Relaxed point defects in Nb3AlC2 (P63/mmc)

Each is one defect in a periodic cell, named by the atoms that it adds and removes. Nearby atoms may have rearranged, and its site needn't be the most stable one. Unless it was free, the lattice is the bulk crystal's, which may come from another functional.

Cd in place of one Al atom (Al17C36CdNb54), relaxed in r2SCAN:
108
Lattice="-4.6688 -8.0865 0 -9.3375 0 0 0 0 -19.2218" pbc="T T T"
C -12.447 -7.186 -17.91
C -9.338 -7.188 -17.905
C -6.228 -7.186 -17.91
C -10.893 -4.493 -17.905
C -7.782 -4.493 -17.905
C -4.669 -4.49 -17.91
C -9.338 -1.801 -17.91
C -6.223 -1.798 -17.91
C -3.115 -1.798 -17.91
Nb -10.894 -6.29 -16.665
Nb -7.781 -6.29 -16.665
Nb -4.669 -6.271 -16.701
Nb -9.338 -3.593 -16.665
Nb -6.225 -3.594 -16.671
Nb -3.113 -3.594 -16.671
Nb -7.765 -0.908 -16.701
Nb -4.669 -0.899 -16.671
Nb -1.572 -0.908 -16.701
Al -9.338 -5.391 -14.416
Al -6.213 -5.383 -14.416
Al -3.125 -5.383 -14.416
Al -7.768 -2.689 -14.416
Al -4.669 -2.696 -14.416
Al -1.569 -2.689 -14.416
Al -6.224 -0.015 -14.416
Al -3.113 -0.015 -14.416
Cd 0 0 -14.416
Nb -10.894 -6.29 -12.168
Nb -7.781 -6.29 -12.168
Nb -9.338 -3.593 -12.168
Nb -6.225 -3.594 -12.162
Nb -3.113 -3.594 -12.162
Nb -4.669 -0.899 -12.162
Nb -4.669 -6.271 -12.132
Nb -7.765 -0.908 -12.132
Nb -1.572 -0.908 -12.132
C -12.447 -7.186 -10.922
C -9.338 -7.188 -10.927
C -6.228 -7.186 -10.922
C -10.893 -4.493 -10.927
C -7.782 -4.493 -10.927
C -4.669 -4.49 -10.923
C -9.338 -1.801 -10.922
C -6.223 -1.798 -10.923
C -3.115 -1.798 -10.923
Nb -10.894 -8.085 -9.6
Nb -7.781 -8.085 -9.6
Nb -12.448 -5.392 -9.6
Nb -9.338 -5.391 -9.608
Nb -6.227 -5.392 -9.6
Nb -10.892 -2.697 -9.6
Nb -7.783 -2.697 -9.6
Nb -4.669 -2.696 -9.604
Nb 0 0 -9.598
C -10.892 -6.289 -8.277
C -7.783 -6.289 -8.277
C -4.669 -6.289 -8.276
C -9.338 -3.596 -8.277
C -6.225 -3.594 -8.275
C -3.113 -3.594 -8.275
C -7.781 -0.899 -8.276
C -4.669 -0.899 -8.275
C -1.557 -0.899 -8.276
Nb -12.45 -7.188 -7.037
Nb -9.338 -7.187 -7.04
Nb -6.225 -7.188 -7.037
Nb -10.893 -4.493 -7.04
Nb -7.782 -4.493 -7.04
Nb -4.669 -4.492 -7.039
Nb -9.338 -1.797 -7.037
Nb -6.225 -1.797 -7.039
Nb -3.113 -1.797 -7.039
Al -9.338 -5.391 -4.805
Al -6.226 -5.39 -4.805
Al -3.112 -5.39 -4.805
Al -7.781 -2.697 -4.805
Al -4.669 -2.696 -4.805
Al -1.557 -2.697 -4.805
Al -6.224 0 -4.805
Al -3.114 0 -4.805
Al 0 0 -4.805
Nb -12.45 -7.188 -2.574
Nb -9.338 -7.187 -2.571
Nb -6.225 -7.188 -2.574
Nb -10.893 -4.493 -2.571
Nb -7.782 -4.493 -2.571
Nb -4.669 -4.492 -2.572
Nb -9.338 -1.797 -2.574
Nb -6.225 -1.797 -2.572
Nb -3.113 -1.797 -2.572
C -10.892 -6.289 -1.334
C -7.783 -6.289 -1.334
C -4.669 -6.289 -1.335
C -9.338 -3.596 -1.334
C -6.225 -3.594 -1.336
C -3.113 -3.594 -1.336
C -7.781 -0.899 -1.335
C -4.669 -0.899 -1.336
C -1.557 -0.899 -1.335
Nb -10.894 -8.085 -0.011
Nb -7.781 -8.085 -0.011
Nb -12.448 -5.392 -0.011
Nb -9.338 -5.391 -0.003
Nb -6.227 -5.392 -0.011
Nb -10.892 -2.697 -0.011
Nb -7.783 -2.697 -0.011
Nb -4.669 -2.696 -0.007
Nb 0 0 -0.013
